Relaxed structures from a DFT study of rutile TiO2 with 1 Al for Ti and 1 interstitial H in 8 formula units; lowest arrangement found, (001) film at 0% biaxial strain

They can include metastable forms, forms that only their symmetry keeps from distorting, and reference structures, such as a clean host or a free molecule. Many lattices were held, and may come from another functional. Learned potentials proposed many of the starting structures, and made any amorphous part.

A crystal, started in the rutile structure (1 Al, 1 H, 16 O and 7 Ti atoms), relaxed in PBEsol while clamped as a (001) film:
25
Lattice="4.6818 4.5598 0.0091 4.6147 -4.4928 -0.0049 -4.6509 -0.0425 -5.8717" pbc="T T T"
Ti -0.096 0.023 -5.864
O -3.1 1.365 -5.852
O 3.11 -1.152 -5.829
H 2.517 -0.352 -5.842
Ti 2.409 2.254 -4.511
Al 2.32 -2.214 -4.409
O 0.874 -0.906 -4.418
O -0.857 0.979 -4.424
O 3.839 0.991 -4.424
O 0.922 3.608 -4.418
O 1.464 -3.161 -2.992
O 3.203 -1.294 -2.979
Ti -0.015 -0.046 -2.987
Ti 4.628 -0.02 -2.96
O 1.483 1.363 -2.964
O 3.228 3.232 -2.945
Ti 2.318 -2.327 -1.606
Ti 2.295 2.259 -1.597
O 3.805 -3.549 -1.472
O 0.893 -0.909 -1.484
O 5.525 -0.864 -1.478
O 3.808 1.012 -1.476
O 3.191 -1.276 -0.027
Ti 0.242 0.106 -0.031
O 6.192 1.334 -0.022

A crystal, started in the rutile structure (1 Al, 1 H, 16 O and 7 Ti atoms), relaxed in r2SCAN+rVV10 while clamped as a (001) film:
25
Lattice="4.6689 4.5521 0.0067 4.6058 -4.4892 -0.0044 -4.6388 -0.0386 -5.8861" pbc="T T T"
H 2.528 -0.376 -5.852
Ti -0.088 0.033 -5.872
O -3.093 1.368 -5.863
O 3.11 -1.164 -5.839
Ti 2.398 2.26 -4.524
Al 2.314 -2.217 -4.417
O 0.877 -0.907 -4.432
O -0.859 0.981 -4.438
O 3.827 0.988 -4.441
O 0.921 3.606 -4.432
O 1.462 -3.154 -3.005
O 3.193 -1.294 -2.996
Ti -0.009 -0.046 -2.992
Ti 4.616 -0.013 -2.965
O 1.48 1.36 -2.973
O 3.22 3.228 -2.956
Ti 2.316 -2.318 -1.611
Ti 2.287 2.256 -1.599
O 3.796 -3.546 -1.477
O 0.891 -0.906 -1.487
O 5.514 -0.865 -1.487
O 3.797 1.009 -1.483
O 3.185 -1.276 -0.031
Ti 0.238 0.109 -0.026
O 6.166 1.34 -0.027

A crystal, started in the rutile structure (1 Al, 1 H, 16 O and 7 Ti atoms), relaxed in LDA while clamped as a (001) film:
25
Lattice="4.6424 4.4907 0.006 4.588 -4.4372 -0.0044 -4.6162 -0.0334 -5.8277" pbc="T T T"
O 3.073 -1.117 -5.792
H 2.483 -0.302 -5.809
Ti -0.075 0.032 -5.817
O -3.069 1.333 -5.806
Ti 2.378 2.216 -4.471
Al 2.307 -2.183 -4.377
O 0.855 -0.917 -4.388
O -0.846 0.98 -4.392
O 3.824 0.984 -4.397
O 0.898 3.532 -4.388
O 1.464 -3.138 -2.968
O 3.174 -1.264 -2.96
Ti -0.019 -0.043 -2.963
Ti 4.636 0.023 -2.934
O 1.479 1.317 -2.948
O 3.184 3.19 -2.928
Ti 2.345 -2.255 -1.594
Ti 2.27 2.219 -1.573
O 3.797 -3.495 -1.462
O 0.871 -0.925 -1.474
O 5.472 -0.881 -1.468
O 3.791 1.008 -1.466
O 3.151 -1.257 -0.038
Ti 0.227 0.083 -0.029
O 6.164 1.265 -0.026
